Relaxed structures: P31c Si3N4(10-10) on Pbam Bi2Al4O9(010)

1 cell of Si3N4(10-10) on 1 of Bi2Al4O9(010), with [0001] along [001]; the film is strained by +1.1% and −0.6% in the plane and −0.1% along its normal. The learned potential PET-MAD placed the film on the substrate, for up to three pairs of terminations. DFT then relaxed up to 6 Å on each side of the interface, with the rest of the substrate held and the rest of the film rigid, and the same atoms of each slab alone.

The interface (20 Al, 10 Bi, 48 N, 45 O and 36 Si atoms), relaxed in r2SCAN+rVV10:
159
Lattice="5.6766 0 0 0 7.6954 0 0 0 56" pbc="T T F"
Bi 5.572 1.95 7.249
O 1.671 2.85 7.495
O 4.438 3.17 8.422
Al 2.818 2.617 8.78
O 0.07 0.734 9.006
O 2.887 0.828 9.068
Al 1.49 7.62 9.934
Al 4.265 7.638 9.943
O 2.351 3.442 10.251
O 2.864 6.432 10.312
O 0.027 6.534 10.395
Bi 0.128 2.687 11.137
Al 2.767 4.877 11.152
O 1.446 0.922 11.489
O 4.269 0.934 11.48
O 4.231 4.781 12.178
O 1.386 4.856 12.27
Bi 5.615 6.415 12.537
Al 2.868 1.151 12.564
O 2.83 2.782 13.19
O 0 2.746 13.325
O 2.838 0 13.879
Al 1.477 3.848 13.879
Al 4.199 3.848 13.879
O 0 4.949 14.433
O 2.838 4.905 14.585
Bi 0 1.285 15.216
Al 2.838 6.551 15.192
O 1.421 2.874 15.549
O 4.256 2.874 15.549
O 1.421 6.722 16.26
O 4.256 6.722 16.26
Al 2.838 2.703 16.617
Bi 0 5.132 16.593
O 2.838 1.058 17.224
O 0 1.102 17.375
Al 1.477 0 17.93
Al 4.199 0 17.93
O 2.838 3.848 17.93
O 0 6.594 18.484
O 2.838 6.638 18.636
Al 2.838 4.992 19.243
Bi 0 2.563 19.267
O 1.421 0.974 19.6
O 4.256 0.974 19.6
O 1.421 4.821 20.311
O 4.256 4.821 20.311
Bi 0 6.411 20.643
Al 2.838 1.145 20.667
O 2.838 2.79 21.275
O 0 2.746 21.426
O 2.838 0 21.981
Al 1.477 3.848 21.981
Al 4.199 3.848 21.981
O 0.019 4.939 22.595
O 2.837 4.913 22.659
Bi 5.616 1.289 23.328
Al 2.87 6.538 23.287
O 1.401 2.829 23.593
O 4.22 2.901 23.678
O 4.27 6.747 24.371
O 1.447 6.752 24.362
Al 2.769 2.788 24.725
Bi 0.118 5.042 24.749
O 0.021 1.199 25.447
O 2.854 1.22 25.577
O 2.407 4.246 25.617
Al 1.459 0.034 25.922
Al 4.276 0.013 25.928
O 2.89 6.797 26.816
O 0.045 6.969 26.84
Al 2.636 5.037 27.155
O 3.744 3.971 28.036
O 1.219 4.979 28.156
Bi 0.009 0.354 29.062
Si 3.835 3.683 29.601
Si 1.044 4.987 29.731
N 5.403 4.016 30.201
N 3.971 1.991 30.389
N 0.692 6.569 30.363
N 2.538 4.442 30.451
N 1.133 1.599 30.591
Si 5.522 2.569 31.078
Si 2.618 1.571 31.443
Si 1.028 6.93 32.045
N 2.599 0.012 32.248
Si 2.636 4.458 32.172
N 2.643 2.814 32.688
N 1.226 5.324 32.701
N 4.056 5.272 32.718
N 5.502 2.86 32.755
N 5.388 0.037 32.897
Si 3.849 6.925 33.197
Si 5.502 4.497 33.279
Si 5.506 1.52 33.816
Si 2.659 2.495 34.374
N 1.232 1.594 34.81
N 4.068 1.591 34.791
N 3.537 6.686 34.894
N 5.394 4.524 35.007
N 2.55 3.977 35.297
Si 3.846 5.105 35.564
Si 3.843 0.325 35.954
Si 1.007 4.172 36.105
Si 1.007 1.257 36.495
N 5.387 0.129 36.761
N 2.55 0.659 37.071
N 0.692 2.827 37.147
N 1.222 5.446 37.27
N 4.06 5.468 37.252
Si 5.496 6.358 37.682
Si 2.658 5.368 38.251
Si 2.658 0.598 38.806
Si 1.003 3.051 38.834
N 2.547 3.844 39.077
N 1.219 1.409 39.36
N 4.058 1.411 39.397
N 2.661 6.671 39.38
N 5.499 6.671 39.379
N 5.386 3.843 39.685
Si 3.841 3.05 39.926
Si 5.495 0.598 39.953
Si 5.495 5.369 40.508
Si 2.656 6.357 41.076
N 4.058 5.443 41.488
N 1.219 5.469 41.507
N 3.529 2.827 41.614
N 5.39 0.659 41.689
N 2.55 0.129 41.997
Si 3.846 1.257 42.264
Si 3.843 4.173 42.654
Si 1.007 0.325 42.805
Si 1.007 5.105 43.195
N 5.387 3.977 43.461
N 2.55 4.506 43.771
N 0.692 6.675 43.847
N 1.227 1.604 43.919
N 4.054 1.587 43.946
Si 5.491 2.481 44.338
Si 2.634 1.506 44.929
Si 2.616 4.434 45.496
Si 0.975 6.911 45.578
N 2.487 0.07 45.887
N 2.599 2.81 46.023
N 5.513 2.787 46.009
N 1.169 5.238 46.022
N 3.926 5.116 46.349
Si 5.451 4.405 46.494
N 5.395 7.649 46.498
Si 5.5 1.515 47.184
Si 3.698 7.499 47.191
Si 2.695 2.376 47.688
N 3.99 1.407 47.938
Si 3.681 5.132 48.176
N 1.084 1.959 48.291
N 5.327 4.442 48.319
N 3.237 6.629 48.522
N 2.612 3.866 48.646
Si 0.967 3.58 48.77

The strained slab of P31c Si3N4(10-10) alone (48 N and 36 Si atoms), relaxed in r2SCAN+rVV10:
84
Lattice="5.6766 0 0 0 7.6954 0 0 0 32" pbc="T T F"
Si 3.796 3.618 6.586
N 5.439 3.903 6.721
N 0.402 6.661 6.838
N 2.481 4.474 7.046
N 3.908 2 7.081
Si 0.841 5.16 7.196
N 1.135 1.435 7.434
Si 5.518 2.413 7.681
Si 2.65 1.548 8.182
Si 0.853 7.528 8.175
Si 2.612 4.424 8.866
N 2.547 7.678 8.866
N 1.081 5.137 9.013
N 2.657 2.806 9.372
N 5.421 2.835 9.353
N 4 5.261 9.35
N 5.309 0.095 9.468
Si 3.804 6.934 9.783
Si 5.444 4.46 9.88
Si 5.455 1.524 10.442
Si 2.635 2.492 11.041
N 1.194 1.609 11.437
N 4.05 1.621 11.46
N 3.533 6.699 11.506
N 5.391 4.548 11.608
N 2.53 3.991 11.922
Si 3.827 5.119 12.188
Si 3.823 0.339 12.579
Si 0.987 4.186 12.73
Si 0.987 1.271 13.119
N 5.367 0.143 13.385
N 2.53 0.673 13.695
N 0.672 2.841 13.771
N 1.203 5.46 13.894
N 4.04 5.482 13.877
Si 5.476 6.372 14.306
Si 2.638 5.382 14.876
Si 2.638 0.612 15.431
Si 0.983 3.065 15.459
N 2.528 3.858 15.701
N 1.199 1.423 15.984
N 4.039 1.425 16.022
N 2.642 6.685 16.004
N 5.479 6.685 16.003
N 5.366 3.857 16.31
Si 5.475 0.612 16.578
Si 3.822 3.064 16.551
Si 5.475 5.383 17.132
Si 2.636 6.371 17.7
N 1.2 5.483 18.132
N 4.038 5.457 18.112
N 3.51 2.841 18.238
N 5.37 0.673 18.314
N 2.53 0.143 18.622
Si 3.827 1.271 18.889
Si 3.823 4.187 19.279
Si 0.987 0.339 19.43
Si 0.987 5.119 19.819
N 5.367 3.991 20.085
N 2.53 4.52 20.395
N 1.208 1.618 20.543
N 0.672 6.689 20.471
N 4.035 1.601 20.571
Si 5.472 2.495 20.963
Si 2.614 1.52 21.554
Si 2.596 4.448 22.12
Si 0.955 6.925 22.202
N 2.467 0.084 22.511
N 2.579 2.824 22.648
N 5.493 2.801 22.633
N 1.15 5.252 22.647
N 3.906 5.13 22.974
Si 5.432 4.419 23.118
N 5.375 7.663 23.122
Si 5.48 1.529 23.809
Si 3.678 7.513 23.815
Si 2.675 2.39 24.312
N 3.971 1.421 24.562
Si 3.662 5.146 24.8
N 1.064 1.973 24.915
N 5.307 4.456 24.943
N 3.217 6.643 25.147
N 2.592 3.88 25.271
Si 0.948 3.594 25.394
